Relaxed structures from a DFT study of an adlayer of CH3O on Si-terminated TaSi2(10-12)

They can include metastable forms and reference structures, such as a clean host or a free molecule. Learned potentials proposed many of the starting structures, and made any amorphous part.

A slab (C12H36O12Si60Ta27), relaxed in rev-vdW-DF2 with the first 45 atoms held:
147
Lattice="14.3049 0 0 -4.6427 10.6756 0 0 0 25" pbc="T T F"
Si 10.787 1.638 6
Si 6.519 2.264 6.038
Si -0.298 5.197 6
Si 9.74 5.822 6.038
Si 2.923 8.755 6
Si -1.344 9.381 6.038
Si 13.721 0.529 6.488
Si 2.636 4.087 6.488
Si 5.857 7.646 6.488
Ta 8.317 0.564 6.88
Si 4.068 1.101 6.86
Ta 11.538 4.123 6.88
Si 7.289 4.66 6.86
Ta 0.454 7.681 6.88
Si 10.509 8.218 6.86
Ta 0.257 3.004 7.31
Ta 3.478 6.563 7.31
Ta 6.698 10.121 7.31
Ta 1.67 0.107 7.74
Ta 4.891 3.665 7.74
Ta 8.112 7.224 7.74
Si 9.069 3.049 7.759
Si -2.015 6.607 7.759
Si 1.205 10.166 7.759
Si 12.182 1.921 8.132
Si 1.098 5.48 8.132
Si 4.319 9.038 8.132
Si 6.761 2.045 8.581
Si 2.493 2.671 8.62
Si 9.981 5.604 8.581
Si 5.714 6.229 8.62
Si -1.103 9.162 8.581
Si 8.935 9.788 8.62
Si 9.695 0.936 9.069
Si -1.389 4.494 9.069
Si 1.831 8.053 9.069
Si 0.042 1.508 9.442
Si 3.263 5.067 9.442
Si 6.483 8.625 9.442
Ta 4.291 0.971 9.461
Ta 7.512 4.53 9.461
Ta 10.733 8.088 9.461
Ta 10.536 3.411 9.891
Ta -0.548 6.97 9.891
Ta 2.672 10.528 9.891
Si 5.036 3.441 10.314
Ta 0.854 4.051 10.296
Si 8.298 7.047 10.346
Ta 4.061 7.631 10.32
Si -2.83 10.556 10.341
Ta 11.946 0.556 10.358
Si 8.121 2.328 10.67
Si 11.381 5.872 10.736
Si 0.33 9.43 10.776
Si 9.182 9.572 11.118
Si 4.899 10.092 11.093
Si 2.702 2.446 11.204
Si 12.778 3.083 11.208
Si 5.931 6.045 11.2
Si 1.689 6.672 11.165
Si 5.688 1.41 11.651
Si -2.166 8.488 11.655
Si 8.879 4.975 11.769
Si 10.204 2.012 12.002
Ta 3.498 5.007 11.996
Ta 6.755 8.513 11.999
Ta 0.259 1.297 12.055
Si -0.761 5.514 12.112
Si 2.511 9.008 12.151
Ta 3.406 0.271 12.368
Ta 6.505 3.852 12.397
Ta 9.833 7.412 12.53
Ta 7.881 0.832 12.82
Si 1.175 4.176 12.807
Ta 11.155 4.395 12.937
Ta 0.066 8 12.935
Si 4.438 7.537 13.104
Si 4.153 2.719 13.181
Si 12.203 1.8 13.286
Si 7.35 6.43 13.348
Si 5.705 10.566 13.313
Si 8.704 3.143 13.501
Si -3.379 9.802 13.581
Si 8.436 9.88 13.55
O 0.73 2.767 13.696
Si -2.216 6.941 13.735
Si 1.979 6.324 13.773
O 6.416 5.216 14.21
O 8.748 6.59 14.38
Si 0.215 10.673 14.51
O 6.593 0.493 14.593
O 9.702 3.914 14.692
O -2.349 5.406 14.735
O 4.255 7.649 14.801
O 0.398 8.999 14.896
C 0.932 2.528 15.102
H 1.643 1.702 15.217
O 8.141 9.748 15.223
O -3.127 10.094 15.245
H -0.328 5.223 15.263
O 1.968 5.843 15.406
H 6.123 8.414 15.37
H -0.036 2.239 15.534
H 3.648 4.617 15.456
H 1.296 3.446 15.576
C 6.412 4.803 15.574
H 5.63 4.039 15.685
C -1.33 5.008 15.661
C 5.077 8.35 15.718
H 8.249 0.621 15.821
H 3.784 2.416 15.791
H 10.647 2.417 15.811
H 7.381 4.358 15.85
C 9.008 6.788 15.774
C 7.172 0.836 15.871
H -1.431 3.929 15.85
H 10.098 6.778 15.904
H 4.708 9.38 15.871
H 12.372 0.946 16.028
C 10.04 3.326 15.957
H -2.317 8.31 15.971
O 4.397 0.443 16.065
H 7.026 1.912 16.062
C 3.03 5.244 16.121
H 8.6 7.756 16.096
H 1.953 8.353 16.127
H 6.19 5.664 16.225
C 0.859 8.465 16.154
C 12.887 0 16.282
H 0.408 7.476 16.288
C -2.83 9.229 16.319
H 8.574 5.969 16.361
H 13.939 0.224 16.52
H 9.117 3.067 16.5
H 10.605 4.068 16.535
C 4.012 1.688 16.59
H -1.468 5.569 16.603
H 3.673 6.015 16.575
H 6.707 0.253 16.675
H 5.044 7.823 16.689
H 2.611 4.613 16.925
H -3.75 8.935 16.855
H 0.546 9.144 16.958
H -2.154 9.754 17.013
H 3.109 1.559 17.214
H 4.816 2.107 17.225
H 7.756 10.239 17.17

A slab (C12H36O12Si60Ta27), relaxed in rev-vdW-DF2 with the first 45 atoms held:
147
Lattice="14.3049 0 0 -4.6427 10.6756 0 0 0 25" pbc="T T F"
Si 10.787 1.638 6
Si 6.519 2.264 6.038
Si -0.298 5.197 6
Si 9.74 5.822 6.038
Si 2.923 8.755 6
Si -1.344 9.381 6.038
Si 13.721 0.529 6.488
Si 2.636 4.087 6.488
Si 5.857 7.646 6.488
Ta 8.317 0.564 6.88
Si 4.068 1.101 6.86
Ta 11.538 4.123 6.88
Si 7.289 4.66 6.86
Ta 0.454 7.681 6.88
Si 10.509 8.218 6.86
Ta 0.257 3.004 7.31
Ta 3.478 6.563 7.31
Ta 6.698 10.121 7.31
Ta 1.67 0.107 7.74
Ta 4.891 3.665 7.74
Ta 8.112 7.224 7.74
Si 9.069 3.049 7.759
Si -2.015 6.607 7.759
Si 1.205 10.166 7.759
Si 12.182 1.921 8.132
Si 1.098 5.48 8.132
Si 4.319 9.038 8.132
Si 6.761 2.045 8.581
Si 2.493 2.671 8.62
Si 9.981 5.604 8.581
Si 5.714 6.229 8.62
Si -1.103 9.162 8.581
Si 8.935 9.788 8.62
Si 9.695 0.936 9.069
Si -1.389 4.494 9.069
Si 1.831 8.053 9.069
Si 0.042 1.508 9.442
Si 3.263 5.067 9.442
Si 6.483 8.625 9.442
Ta 4.291 0.971 9.461
Ta 7.512 4.53 9.461
Ta 10.733 8.088 9.461
Ta 10.536 3.411 9.891
Ta -0.548 6.97 9.891
Ta 2.672 10.528 9.891
Si 5.044 3.472 10.29
Ta 0.858 4.071 10.319
Si 8.285 7.009 10.304
Ta 4.078 7.637 10.312
Si -2.84 10.542 10.288
Ta 11.934 0.541 10.361
Si 8.127 2.312 10.683
Si 11.377 5.854 10.701
Si 0.305 9.431 10.683
Si 9.181 9.612 11.105
Si 2.69 2.479 11.234
Si 12.82 3.084 11.154
Si 1.727 6.68 11.203
Si 4.944 10.212 11.183
Si 5.909 6.088 11.294
Si 5.657 1.373 11.72
Si -2.177 8.449 11.698
Si 8.912 4.932 11.769
Ta 0.331 1.333 12.034
Ta 3.553 5.017 11.997
Ta 6.809 8.521 11.995
Si 10.186 1.923 12.052
Si -0.822 5.491 12.113
Si 2.468 9.033 12.092
Ta 3.294 0.235 12.278
Ta 6.536 3.808 12.305
Ta 9.776 7.428 12.384
Si 1.194 4.273 12.849
Ta 11.16 4.342 12.81
Ta 0.06 7.955 12.845
Ta 7.878 0.847 12.857
Si 12.279 1.686 13.056
Si 4.203 2.8 13.196
Si 7.487 6.295 13.27
Si 4.645 9.2 13.304
Si -3.537 9.771 13.433
Si 0.836 10.298 13.468
Si 4.443 6.87 13.594
Si 8.304 9.893 13.619
O 0.814 2.82 13.709
Si 8.731 3.217 13.668
Si -2.515 6.675 13.78
Si 1.889 6.354 13.897
O 4.359 10.434 14.511
O -1.223 7.468 14.615
O 6.369 0.521 14.653
O 3.919 2.402 14.802
O 11.561 5.184 14.806
O 7.56 6.064 14.933
H 10.681 0.891 15.039
C 0.489 2.78 15.11
O -3.158 9.606 15.097
H -0.607 2.756 15.216
O 4.796 6.545 15.21
H 2.557 0.731 15.337
O 8.911 3.462 15.336
H 9.124 7.42 15.331
O 8.03 9.774 15.278
C 9.86 0.33 15.514
H 0.917 1.866 15.537
O 1.862 5.727 15.492
H 0.908 3.67 15.602
H 4.608 4.216 15.625
H 6.965 2.806 15.748
H 6.15 8.073 15.675
H -1.184 9.929 15.684
C 8.553 6.601 15.802
C -2.181 10.394 15.761
C 4.127 3.269 15.921
C -0.925 7.375 16.015
H 2.353 9.679 15.964
C 1.882 10.674 15.981
H 9.261 1.02 16.118
C 11.696 4.644 16.127
H 9.25 5.798 16.083
C 5.334 7.483 16.125
H 5.634 10.204 16.136
C 7.802 3.343 16.226
H 11.096 3.726 16.182
H -0.15 8.118 16.239
H 12.687 0.929 16.277
H -1.552 4.424 16.343
H -0.539 6.375 16.25
H 3.157 3.502 16.387
C 8.426 10.57 16.375
H 7.438 4.338 16.52
H 2.304 7.508 16.509
H 4.546 8.172 16.486
H 0.888 10.607 16.453
H 9.521 10.597 16.47
H 7.149 0.688 16.56
H -1.835 7.595 16.595
H 4.763 2.746 16.654
C 2.213 6.418 16.676
H 8.06 6.996 16.706
H -2.452 10.471 16.83
H 11.318 5.368 16.867
H 5.738 6.93 16.988
H 8.128 2.794 17.127
H 3.176 6.047 17.059
H 8.001 10.127 17.291
H 1.437 6.25 17.442

A slab (C12H36O12Si60Ta27), relaxed in rev-vdW-DF2 with the first 45 atoms held:
147
Lattice="14.3049 0 0 -4.6427 10.6756 0 0 0 25" pbc="T T F"
Si 10.787 1.638 6
Si 6.519 2.264 6.038
Si -0.298 5.197 6
Si 9.74 5.822 6.038
Si 2.923 8.755 6
Si -1.344 9.381 6.038
Si 13.721 0.529 6.488
Si 2.636 4.087 6.488
Si 5.857 7.646 6.488
Ta 8.317 0.564 6.88
Si 4.068 1.101 6.86
Ta 11.538 4.123 6.88
Si 7.289 4.66 6.86
Ta 0.454 7.681 6.88
Si 10.509 8.218 6.86
Ta 0.257 3.004 7.31
Ta 3.478 6.563 7.31
Ta 6.698 10.121 7.31
Ta 1.67 0.107 7.74
Ta 4.891 3.665 7.74
Ta 8.112 7.224 7.74
Si 9.069 3.049 7.759
Si -2.015 6.607 7.759
Si 1.205 10.166 7.759
Si 12.182 1.921 8.132
Si 1.098 5.48 8.132
Si 4.319 9.038 8.132
Si 6.761 2.045 8.581
Si 2.493 2.671 8.62
Si 9.981 5.604 8.581
Si 5.714 6.229 8.62
Si -1.103 9.162 8.581
Si 8.935 9.788 8.62
Si 9.695 0.936 9.069
Si -1.389 4.494 9.069
Si 1.831 8.053 9.069
Si 0.042 1.508 9.442
Si 3.263 5.067 9.442
Si 6.483 8.625 9.442
Ta 4.291 0.971 9.461
Ta 7.512 4.53 9.461
Ta 10.733 8.088 9.461
Ta 10.536 3.411 9.891
Ta -0.548 6.97 9.891
Ta 2.672 10.528 9.891
Ta 11.931 0.492 10.287
Si 5.033 3.453 10.289
Ta 0.857 4.051 10.316
Si 8.271 7.008 10.304
Ta 4.078 7.64 10.312
Si -2.831 10.566 10.291
Si 8.128 2.316 10.693
Si 11.394 5.863 10.671
Si 0.301 9.437 10.688
Si 9.154 9.604 11.142
Si 12.766 3.044 11.208
Si 1.737 6.665 11.198
Si 4.949 10.232 11.192
Si 2.683 2.438 11.25
Si 5.893 6.099 11.313
Si 5.625 1.353 11.736
Si -2.166 8.457 11.662
Si 8.884 4.927 11.756
Ta 0.26 1.34 12.009
Ta 3.55 4.99 12.008
Ta 6.821 8.564 12.007
Si 10.234 1.889 12.073
Si -0.763 5.449 12.104
Si 2.47 9.025 12.08
Ta 6.517 3.804 12.301
Ta 3.26 0.201 12.375
Ta 9.774 7.393 12.361
Si 1.218 4.208 12.847
Ta 11.143 4.389 12.803
Ta 0.079 7.934 12.821
Ta 7.862 0.836 12.856
Si 12.232 1.758 13.236
Si 4.21 2.769 13.245
Si 7.482 6.31 13.242
Si 4.628 9.174 13.296
Si -3.685 9.789 13.257
Si -2.345 6.713 13.486
Si 0.858 10.273 13.482
Si 8.726 3.205 13.604
Si 4.425 6.847 13.607
O 0.774 2.773 13.701
Si 8.227 10.087 13.716
Si 1.867 6.313 13.882
O -2.387 10.452 14.343
O 12.071 3.136 14.389
O 4.324 10.398 14.502
O 6.373 0.535 14.648
O -1.295 7.517 14.619
O 4.031 2.428 14.886
O 7.558 6.026 14.906
C 0.891 2.556 15.121
O 4.794 6.548 15.224
H 9.042 7.465 15.225
H 1.861 2.091 15.328
O 9.021 3.505 15.252
H 0.074 1.888 15.419
O 8.085 9.984 15.417
O 1.876 5.686 15.479
H -0.847 9.747 15.532
C 9.736 0.204 15.624
H 9.721 1.302 15.604
H 0.818 3.521 15.64
H 4.854 4.239 15.591
H 6.135 8.103 15.645
C -1.846 10.195 15.639
H 6.125 10.517 15.57
C 8.583 6.585 15.713
H 7.086 2.924 15.799
C 12.042 3.18 15.825
C 4.296 3.357 15.942
H 9.379 5.841 15.885
H -0.544 6.017 15.867
C -1.046 6.994 15.93
C 6.518 0.105 16.006
C 5.355 7.486 16.124
H 2.267 9.752 16.058
H 2.887 0.475 16.179
H 12.23 2.172 16.227
C 7.994 3.372 16.234
H 11.053 3.527 16.151
H -1.48 3.868 16.179
H 9.827 9.139 16.186
H -2.495 9.505 16.195
H 3.344 3.708 16.374
H 2.206 7.519 16.444
C 9.062 9.896 16.43
H 5.534 0.153 16.499
H 7.207 0.786 16.517
H -2.002 6.897 16.47
H -0.388 7.7 16.457
H 4.571 8.152 16.53
H 14.217 0.185 16.595
H 7.723 4.356 16.642
C 2.165 6.432 16.646
H 4.626 10.516 16.553
H 4.879 2.838 16.721
H 8.15 6.899 16.679
H 5.813 6.932 16.959
H 8.365 2.731 17.053
H 3.137 6.12 17.06
H 1.382 6.25 17.403
H 8.565 9.599 17.369

A slab (C14H42O14Si60Ta27), relaxed in rev-vdW-DF2 with the first 45 atoms held:
157
Lattice="14.3049 0 0 -4.6427 10.6756 0 0 0 25" pbc="T T F"
Si 10.787 1.638 6
Si 6.519 2.264 6.038
Si -0.298 5.197 6
Si 9.74 5.822 6.038
Si 2.923 8.755 6
Si -1.344 9.381 6.038
Si 13.721 0.529 6.488
Si 2.636 4.087 6.488
Si 5.857 7.646 6.488
Ta 8.317 0.564 6.88
Si 4.068 1.101 6.86
Ta 11.538 4.123 6.88
Si 7.289 4.66 6.86
Ta 0.454 7.681 6.88
Si 10.509 8.218 6.86
Ta 0.257 3.004 7.31
Ta 3.478 6.563 7.31
Ta 6.698 10.121 7.31
Ta 1.67 0.107 7.74
Ta 4.891 3.665 7.74
Ta 8.112 7.224 7.74
Si 9.069 3.049 7.759
Si -2.015 6.607 7.759
Si 1.205 10.166 7.759
Si 12.182 1.921 8.132
Si 1.098 5.48 8.132
Si 4.319 9.038 8.132
Si 6.761 2.045 8.581
Si 2.493 2.671 8.62
Si 9.981 5.604 8.581
Si 5.714 6.229 8.62
Si -1.103 9.162 8.581
Si 8.935 9.788 8.62
Si 9.695 0.936 9.069
Si -1.389 4.494 9.069
Si 1.831 8.053 9.069
Si 0.042 1.508 9.442
Si 3.263 5.067 9.442
Si 6.483 8.625 9.442
Ta 4.291 0.971 9.461
Ta 7.512 4.53 9.461
Ta 10.733 8.088 9.461
Ta 10.536 3.411 9.891
Ta -0.548 6.97 9.891
Ta 2.672 10.528 9.891
Si 5.049 3.442 10.316
Ta 0.859 4.053 10.295
Ta 4.066 7.642 10.32
Si -2.825 10.527 10.328
Ta 11.944 0.53 10.354
Si 8.292 7.02 10.357
Si 8.128 2.321 10.669
Si 11.395 5.869 10.702
Si 0.282 9.448 10.753
Si 12.827 3.083 11.14
Si 9.187 9.561 11.141
Si 2.723 2.446 11.186
Si 5.9 6.027 11.242
Si 1.722 6.693 11.195
Si 4.952 10.216 11.153
Si 5.657 1.394 11.662
Si -2.155 8.445 11.724
Si 8.881 4.963 11.759
Ta 0.326 1.304 12.022
Si 10.177 1.889 12.039
Ta 3.507 4.982 11.999
Ta 6.746 8.48 12.043
Si 2.408 9.067 12.072
Si -0.773 5.551 12.163
Ta 3.367 0.26 12.373
Ta 6.555 3.795 12.386
Ta 9.809 7.396 12.555
Ta 7.835 0.891 12.841
Si 1.171 4.154 12.785
Ta 11.165 4.339 12.752
Si 12.275 1.635 13.005
Ta 0.109 8.037 12.987
Si 4.144 2.692 13.186
Si 7.357 6.316 13.347
Si 4.574 9.277 13.254
Si 4.369 6.972 13.477
Si -3.514 9.819 13.527
Si 8.285 9.912 13.628
O 0.718 2.784 13.722
Si 8.878 3.218 13.651
Si 1.855 6.215 13.798
Si -2.384 6.618 13.779
O 6.543 5.019 14.226
O 8.739 6.499 14.39
Si 4.791 0.02 14.527
O 4.27 10.446 14.521
O 6.352 0.833 14.631
O -1.188 7.393 14.733
O 11.634 5.169 14.838
O 0.783 9.106 14.793
H 10.398 1.138 15.013
C 1.196 2.567 15.062
H 1.306 1.49 15.213
H 2.171 3.054 15.175
H -0.619 4.899 15.236
O 4.491 6.827 15.177
O -3.195 10.096 15.184
H 12.678 3.429 15.275
O 8.875 3.491 15.331
O 8.141 9.972 15.336
O 1.645 5.705 15.426
C 9.876 0.279 15.458
H 5.19 4.099 15.456
C -1.599 4.498 15.532
C 6.157 4.618 15.548
H 2.7 9.311 15.556
H 12.506 1.334 15.691
H 6.082 8.09 15.671
H 5.971 10.181 15.686
H 7.687 1.886 15.789
H 0.481 2.998 15.78
C 8.783 6.707 15.801
C 1.752 8.829 15.818
C 6.767 1.316 15.926
H 6.92 3.945 15.945
H 1.889 7.748 15.888
H -3.327 8.197 16.001
O 4.245 0.164 16.116
H 10.732 2.914 16.108
H 3.333 4.659 16.081
H 9.823 6.564 16.125
C 5.134 7.694 16.083
H 8.45 7.726 16.05
C 12.925 0.43 16.172
H 3.756 2.196 16.213
H 6.044 5.488 16.197
C -0.948 7.367 16.158
H 6.005 1.985 16.34
H 8.156 5.959 16.302
C -3.37 9.252 16.3
H 9.345 0.589 16.369
H 13.982 0.635 16.401
C 9.804 3.432 16.39
H -0.05 6.769 16.35
H 4.484 8.543 16.355
C 2.478 5.235 16.466
H -0.814 8.396 16.504
H 6.928 0.489 16.631
H -1.734 4.624 16.62
H 10.065 4.445 16.733
H -1.814 6.917 16.662
C 3.674 1.259 16.791
H 1.373 9.221 16.775
H 9.963 9.417 16.788
H 2.605 1.072 16.991
H 5.363 7.141 17.012
H -2.566 9.456 17.023
H 12.383 0.244 17.115
H 1.876 4.592 17.132
H 2.879 6.077 17.059
H 9.346 2.882 17.233
H 4.191 1.401 17.757

A slab (C14H42O14Si60Ta27), relaxed in rev-vdW-DF2 with the first 45 atoms held:
157
Lattice="14.3049 0 0 -4.6427 10.6756 0 0 0 25" pbc="T T F"
Si 10.787 1.638 6
Si 6.519 2.264 6.038
Si -0.298 5.197 6
Si 9.74 5.822 6.038
Si 2.923 8.755 6
Si -1.344 9.381 6.038
Si 13.721 0.529 6.488
Si 2.636 4.087 6.488
Si 5.857 7.646 6.488
Ta 8.317 0.564 6.88
Si 4.068 1.101 6.86
Ta 11.538 4.123 6.88
Si 7.289 4.66 6.86
Ta 0.454 7.681 6.88
Si 10.509 8.218 6.86
Ta 0.257 3.004 7.31
Ta 3.478 6.563 7.31
Ta 6.698 10.121 7.31
Ta 1.67 0.107 7.74
Ta 4.891 3.665 7.74
Ta 8.112 7.224 7.74
Si 9.069 3.049 7.759
Si -2.015 6.607 7.759
Si 1.205 10.166 7.759
Si 12.182 1.921 8.132
Si 1.098 5.48 8.132
Si 4.319 9.038 8.132
Si 6.761 2.045 8.581
Si 2.493 2.671 8.62
Si 9.981 5.604 8.581
Si 5.714 6.229 8.62
Si -1.103 9.162 8.581
Si 8.935 9.788 8.62
Si 9.695 0.936 9.069
Si -1.389 4.494 9.069
Si 1.831 8.053 9.069
Si 0.042 1.508 9.442
Si 3.263 5.067 9.442
Si 6.483 8.625 9.442
Ta 4.291 0.971 9.461
Ta 7.512 4.53 9.461
Ta 10.733 8.088 9.461
Ta 10.536 3.411 9.891
Ta -0.548 6.97 9.891
Ta 2.672 10.528 9.891
Ta 11.951 0.503 10.306
Si 5.049 3.454 10.317
Ta 0.851 4.042 10.286
Si 8.278 7.024 10.306
Ta 4.058 7.636 10.317
Si -2.834 10.57 10.319
Si 8.141 2.322 10.695
Si 11.403 5.862 10.691
Si 0.283 9.444 10.764
Si 2.763 2.469 11.184
Si 12.76 3.055 11.165
Si 4.923 10.214 11.2
Si 5.875 6.07 11.306
Si 1.711 6.702 11.254
Si 9.106 9.655 11.423
Si 5.67 1.393 11.677
Si 8.852 4.949 11.738
Si -2.177 8.473 11.73
Ta 0.319 1.441 11.945
Ta 3.508 4.989 12.019
Ta 6.757 8.532 11.956
Si 2.422 9.023 12.029
Si 10.309 1.843 12.073
Si -0.742 5.487 12.132
Ta 3.358 0.277 12.374
Ta 6.515 3.82 12.393
Ta 9.78 7.331 12.372
Ta 7.851 0.8 12.839
Si 1.236 4.128 12.775
Ta 11.139 4.347 12.82
Ta 0.043 8.014 12.97
Si 4.178 2.725 13.21
Si 12.363 1.571 13.285
Si 7.433 6.49 13.315
Si 4.54 8.909 13.277
Si -3.558 9.953 13.306
Si 8.785 3.126 13.426
Si -2.324 6.667 13.509
O 0.772 2.745 13.685
Si 1.651 6.172 13.915
Si 4.022 6.739 13.907
Si 7.314 9.992 13.917
O 6.698 5.213 14.236
O 12.15 3.048 14.332
O 8.792 6.958 14.344
O 4.264 10.269 14.4
Si 4.783 0.074 14.503
O 6.416 0.752 14.63
O 9.604 4.011 14.707
O -1.445 7.52 14.717
H 2.092 1.627 14.805
O 0.65 9.125 14.803
O -4.097 9.695 14.904
C 1.212 2.264 14.958
H -0.511 4.083 15.127
H 0.395 1.659 15.374
C -1.453 3.624 15.442
O 1.272 5.485 15.464
O 4.316 6.34 15.528
H 2.582 8.794 15.461
O 7.311 9.589 15.55
H 5.988 2.513 15.643
H 1.448 3.107 15.613
C 6.704 4.97 15.643
C 6.653 1.643 15.724
H 7.687 1.988 15.652
C 9.199 6.967 15.704
H 10.225 7.346 15.741
C 4.523 10.491 15.786
H 9.685 0.779 15.893
H 7.51 4.276 15.897
H 12.222 4.414 15.869
H 5.729 4.549 15.92
C 1.558 8.775 15.853
H -2.266 9.925 15.895
H 10.568 2.629 15.955
C 9.88 3.484 16.006
O 4.276 0.345 16.107
H 3.78 2.382 16.075
H 9.166 5.955 16.124
C -1.297 7.205 16.109
C -3.344 9.857 16.093
H 12.837 0.676 16.25
H 13.035 2.859 16.216
H 6.854 5.91 16.185
H -0.532 6.428 16.237
H 1.323 7.763 16.2
H 5.166 9.697 16.17
H 8.544 7.644 16.277
H 5.614 7.754 16.35
H 3.584 10.513 16.352
H 8.953 3.165 16.505
H 2.883 4.629 16.491
H -2.259 6.853 16.512
H 0.98 0.093 16.63
H 10.337 4.277 16.616
C 4.714 7.163 16.6
H -1.003 8.123 16.637
C 7.725 10.423 16.617
H 6.494 1.136 16.689
C 1.954 5.194 16.667
H 1.439 9.487 16.684
C 3.82 1.511 16.755
H -3.531 9.005 16.768
H 3.911 7.856 16.905
H 11.5 0.018 17.246
H 2.81 1.342 17.166
H 2.22 6.113 17.22
H 8.453 9.883 17.241
H 1.279 4.597 17.309
H 4.95 6.519 17.466
H 4.492 1.762 17.597

A slab (C14H42O14Si60Ta27), relaxed in rev-vdW-DF2 with the first 45 atoms held:
157
Lattice="14.3049 0 0 -4.6427 10.6756 0 0 0 25" pbc="T T F"
Si 10.787 1.638 6
Si 6.519 2.264 6.038
Si -0.298 5.197 6
Si 9.74 5.822 6.038
Si 2.923 8.755 6
Si -1.344 9.381 6.038
Si 13.721 0.529 6.488
Si 2.636 4.087 6.488
Si 5.857 7.646 6.488
Ta 8.317 0.564 6.88
Si 4.068 1.101 6.86
Ta 11.538 4.123 6.88
Si 7.289 4.66 6.86
Ta 0.454 7.681 6.88
Si 10.509 8.218 6.86
Ta 0.257 3.004 7.31
Ta 3.478 6.563 7.31
Ta 6.698 10.121 7.31
Ta 1.67 0.107 7.74
Ta 4.891 3.665 7.74
Ta 8.112 7.224 7.74
Si 9.069 3.049 7.759
Si -2.015 6.607 7.759
Si 1.205 10.166 7.759
Si 12.182 1.921 8.132
Si 1.098 5.48 8.132
Si 4.319 9.038 8.132
Si 6.761 2.045 8.581
Si 2.493 2.671 8.62
Si 9.981 5.604 8.581
Si 5.714 6.229 8.62
Si -1.103 9.162 8.581
Si 8.935 9.788 8.62
Si 9.695 0.936 9.069
Si -1.389 4.494 9.069
Si 1.831 8.053 9.069
Si 0.042 1.508 9.442
Si 3.263 5.067 9.442
Si 6.483 8.625 9.442
Ta 4.291 0.971 9.461
Ta 7.512 4.53 9.461
Ta 10.733 8.088 9.461
Ta 10.536 3.411 9.891
Ta -0.548 6.97 9.891
Ta 2.672 10.528 9.891
Ta 11.941 0.491 10.296
Si 5.039 3.46 10.311
Ta 0.849 4.048 10.295
Si 8.293 7.026 10.346
Ta 4.06 7.644 10.313
Si -2.824 10.535 10.311
Si 8.136 2.317 10.695
Si 11.392 5.888 10.711
Si 0.293 9.449 10.725
Si 2.718 2.457 11.19
Si 12.782 3.063 11.179
Si 1.7 6.694 11.242
Si 9.175 9.576 11.162
Si 4.938 10.206 11.195
Si 5.868 6.092 11.296
Si 5.686 1.411 11.651
Si 8.858 4.965 11.735
Si -2.185 8.485 11.712
Ta 0.307 1.336 12.013
Ta 3.487 4.98 12.009
Ta 6.812 8.559 11.969
Si 2.446 9.018 12.043
Si 10.261 1.861 12.069
Si -0.806 5.5 12.174
Ta 3.389 0.27 12.334
Ta 6.519 3.84 12.367
Ta 9.86 7.345 12.508
Si 1.176 4.164 12.796
Ta 11.126 4.404 12.816
Ta 7.835 0.788 12.851
Ta 0.056 8.136 12.94
Si 12.301 1.765 13.201
Si 4.2 2.719 13.164
Si 7.41 6.443 13.327
Si 4.587 8.978 13.258
Si 8.761 3.136 13.439
Si -3.521 9.833 13.444
Si 8.192 10.061 13.615
O 0.763 2.748 13.707
Si -2.16 6.718 13.843
Si 3.993 6.805 13.806
Si 1.585 6.205 13.926
O 6.57 5.158 14.19
O 12.137 3.092 14.366
O 8.749 6.752 14.392
Si 4.732 0.096 14.53
O 4.236 10.229 14.475
O 6.392 0.703 14.623
H 2.377 1.971 14.735
O 9.587 4.052 14.671
O 0.446 9.094 14.887
C 1.401 2.415 14.953
H 10.347 0.888 15.097
O -3.229 10.182 15.078
H -0.592 4.185 15.204
O 8.158 9.769 15.294
O 4.336 6.513 15.439
H 0.792 1.659 15.453
C -1.376 3.478 15.501
C 6.406 4.678 15.523
O 1.3 5.604 15.515
O -2.246 6.317 15.506
C 5.198 10.651 15.45
H 1.5 3.319 15.557
H 5.422 4.19 15.578
H 2.392 9.052 15.62
H 5.956 9.873 15.589
H 7.862 1.651 15.695
H 7.191 3.945 15.743
C 8.924 6.802 15.809
C 6.868 1.228 15.874
C 1.38 8.76 15.935
H -0.934 2.584 15.952
C 9.825 3.657 16.023
H 9.999 6.74 16.012
O 4.235 0.421 16.108
H 3.943 2.497 16.136
H 10.429 2.741 16.076
H 1.337 7.682 16.1
H 5.866 7.793 16.055
H -1.912 8.951 16.089
H 6.209 2.026 16.231
H 12.279 3.967 16.229
H 6.446 5.499 16.246
H 8.505 7.744 16.19
C -2.909 9.391 16.199
H 8.426 5.947 16.279
H 9.327 0.174 16.404
H 13.967 0.382 16.443
H 12.208 0.737 16.437
H -0.667 7.34 16.419
C 4.871 7.424 16.372
H -3.65 8.597 16.361
C 8.321 10.605 16.417
H 8.87 3.481 16.543
H 10.355 4.477 16.524
H 2.968 4.752 16.453
H 4.212 8.297 16.519
H 6.936 0.443 16.641
C -1.44 6.592 16.634
C 2.05 5.319 16.678
C 3.835 1.596 16.767
H 1.083 9.297 16.849
H -0.933 5.674 16.976
H 2.778 1.517 17.079
H -2.89 10.045 17.089
H 2.349 6.241 17.208
H 4.98 6.909 17.342
H 8.196 9.994 17.328
H 1.413 4.726 17.359
H -2.081 6.964 17.454
H 4.448 1.735 17.677
